Relaxed point defects in ReW2La2SrN9 (P3c1)

Each is one defect in a periodic cell, named by the atoms that it adds and removes. Nearby atoms may have rearranged, and its site needn't be the most stable one. Unless it was free, the lattice is the bulk crystal's, which may come from another functional.

One N vacancy (La16N71Re8Sr8W16), relaxed in r2SCAN:
119
Lattice="-11.342 0 0 5.671 -9.8224 0 -17.013 9.8224 13.9095" pbc="T T T"
Re -8.418 -4.877 0.197
Re -2.704 -4.799 0.197
Re -11.313 0.041 0.198
Re -5.566 0.033 0.199
N -3.961 -6.048 0.758
N -5.908 -8.196 1.045
N -1.25 -5.571 0.986
N -6.908 -5.472 1.009
N -8.649 -3.249 1.007
N -9.808 -0.581 1.011
N -4.079 -0.636 1.003
N -0.008 -8.2 1.104
N 1.654 -5.847 1.121
N -1.244 -0.983 1.111
N -6.886 -0.92 1.101
N -2.964 -3.324 1.165
La -2.72 -8.182 1.256
La 2.865 -8.144 1.294
La -5.62 -3.196 1.268
La 0.11 -3.2 1.278
W -5.607 -6.53 2.465
W 0.063 -6.517 2.509
W -8.44 -1.612 2.493
W -2.763 -1.575 2.528
N -5.308 -4.855 3.244
N -1.464 -7.18 3.331
N -11.121 -4.844 3.345
N -7.171 -2.685 3.333
N -10.02 -2.227 3.299
N -4.357 -2.16 3.319
N -9.959 2.259 3.292
N -7.124 -7.09 3.356
N -8.248 0.019 3.373
N -13.907 0.087 3.397
N -4.276 2.349 3.435
N -1.488 -2.573 3.452
La -8.495 -4.901 3.679
La -2.778 -4.899 3.702
La -11.285 0.015 3.7
La -5.653 0.033 3.694
W -11.317 -3.262 4.847
W -5.644 -3.259 4.831
W -14.168 1.601 4.837
W -8.481 1.648 4.841
N -6.948 -4.224 5.737
N -9.754 -3.959 5.696
N -4.1 -3.933 5.666
N -5.838 -1.603 5.687
N -6.951 0.975 5.706
N -8.623 3.336 5.667
N -12.601 -4.201 5.769
N -11.399 -1.601 5.774
N -15.462 0.732 5.81
N -9.802 0.735 5.753
N -12.6 0.985 5.762
N -14.253 3.287 5.792
Sr -14.187 -1.668 5.892
Sr -8.518 -1.65 5.904
Sr -17.036 3.249 5.896
Sr -11.334 3.262 5.912
Re -14.262 4.778 7.038
Re -11.452 -0.013 7.109
Re -17.066 -0.038 7.17
Re -19.883 4.879 7.153
N -13.983 -3.33 8.028
N -15.782 -1.036 7.996
N -7.236 -0.657 8.012
N -12.876 -0.633 7.993
N -18.614 3.875 8.008
N -15.719 4.235 7.974
N -10.024 4.271 7.977
N -8.386 -3.357 8.123
N -10.057 -0.946 8.134
N -16.927 1.556 8.135
N -11.115 1.607 8.146
N -12.897 3.93 8.123
La -11.359 -3.276 8.209
La -8.597 1.572 8.232
La -14.259 1.665 8.228
La -5.8 -3.349 8.257
W -8.577 -1.823 9.276
W -14.26 -1.649 9.446
W -11.448 3.207 9.408
W -17.076 3.256 9.468
N -14.441 0.049 10.22
N -17.274 4.981 10.221
N -18.322 -2.228 10.258
N -12.693 -2.245 10.273
N -15.482 2.698 10.281
N -11.518 4.949 10.313
N -8.712 0.004 10.395
N -12.674 2.259 10.404
N -21.104 2.752 10.431
N -21.214 7.211 10.361
N -15.546 7.177 10.424
N -18.394 2.399 10.5
La -19.914 4.943 10.486
La -14.176 4.876 10.544
La -17.084 -0.066 10.607
La -11.424 -0.091 10.558
W -19.993 1.404 11.557
W -16.963 6.497 11.743
W -14.216 1.594 11.805
W -22.728 6.505 11.77
N -18.717 5.61 12.544
N -15.824 0.859 12.564
N -21.527 0.95 12.604
N -24.338 5.788 12.559
N -12.957 0.6 12.707
N -14.106 3.192 12.745
N -15.782 5.525 12.726
N -21.419 5.616 12.734
N -16.988 8.076 12.731
N -22.674 8.173 12.696
N -18.691 0.94 12.836
Sr -16.959 3.208 12.816
Sr -22.738 3.278 12.761
Sr -19.854 8.129 12.816
Sr -25.477 8.169 12.799
